Relaxed crystal structures

ScSiTe (P-6m2), relaxed in r2SCAN+rVV10:
{"group": "P-6m2", "cell": {"a": 4.082, "c": 9.81}, "sites": [["Sc", "2g", 0, 0, 0.1782], ["Si", "1c", "1/3", "2/3", 0], ["Si", "1e", "2/3", "1/3", 0], ["Te", "2h", "1/3", "2/3", 0.3464]]}

ZrSiTe (P-6m2), relaxed in r2SCAN+rVV10:
{"group": "P-6m2", "cell": {"a": 3.913, "c": 11.277}, "sites": [["Zr", "2g", 0, 0, 0.1583], ["Si", "1c", "1/3", "2/3", 0], ["Si", "1e", "2/3", "1/3", 0], ["Te", "2h", "1/3", "2/3", 0.324]]}

ThSiTe (Cmmm), relaxed in r2SCAN+rVV10:
{"group": "Cmmm", "cell": {"a": 4.007, "b": 22.309, "c": 4.002}, "sites": [["Th", "4i", 0, 0.102, 0], ["Si", "2b", 0.5, 0, 0], ["Si", "2d", 0, 0, 0.5], ["Te", "4j", 0, 0.3311, 0.5]]}

ZrMoTe4 (P2/m), relaxed in r2SCAN+rVV10:
{"group": "P2/m", "cell": {"a": 6.521, "b": 3.831, "c": 6.882, "beta": 89.35}, "sites": [["Zr", "1a", 0, 0, 0], ["Mo", "1e", 0.5, 0.5, 0], ["Te", "2m", 0.3417, 0, 0.2573], ["Te", "2n", 0.8235, 0.5, 0.2657]]}

ZrTiTe4 (P-3m1), relaxed in r2SCAN+rVV10:
{"group": "P-3m1", "cell": {"a": 3.886, "c": 13.291}, "sites": [["Ti", "1a", 0, 0, 0], ["Zr", "1b", 0, 0, 0.5], ["Te", "2d", "1/3", "2/3", 0.1242], ["Te", "2d", "1/3", "2/3", 0.6368]]}

PaSiTe (I4/mmm), relaxed in r2SCAN+rVV10:
{"group": "I4/mmm", "cell": {"a": 4.069, "c": 17.456}, "sites": [["Pa", "4e", 0, 0, 0.1158], ["Si", "4c", 0, 0.5, 0], ["Te", "4e", 0, 0, 0.3131]]}

BeZrTe (I4/mmm), relaxed in r2SCAN+rVV10:
{"group": "I4/mmm", "cell": {"a": 3.995, "c": 15.023}, "sites": [["Zr", "4e", 0, 0, 0.115], ["Be", "4c", 0, 0.5, 0], ["Te", "4e", 0, 0, 0.3326]]}

ThSiTe (I4/mmm), relaxed in rev-vdW-DF2:
{"group": "I4/mmm", "cell": {"a": 4.155, "c": 18.365}, "sites": [["Th", "4e", 0, 0, 0.1209], ["Si", "4c", 0, 0.5, 0], ["Te", "4e", 0, 0, 0.3104]]}
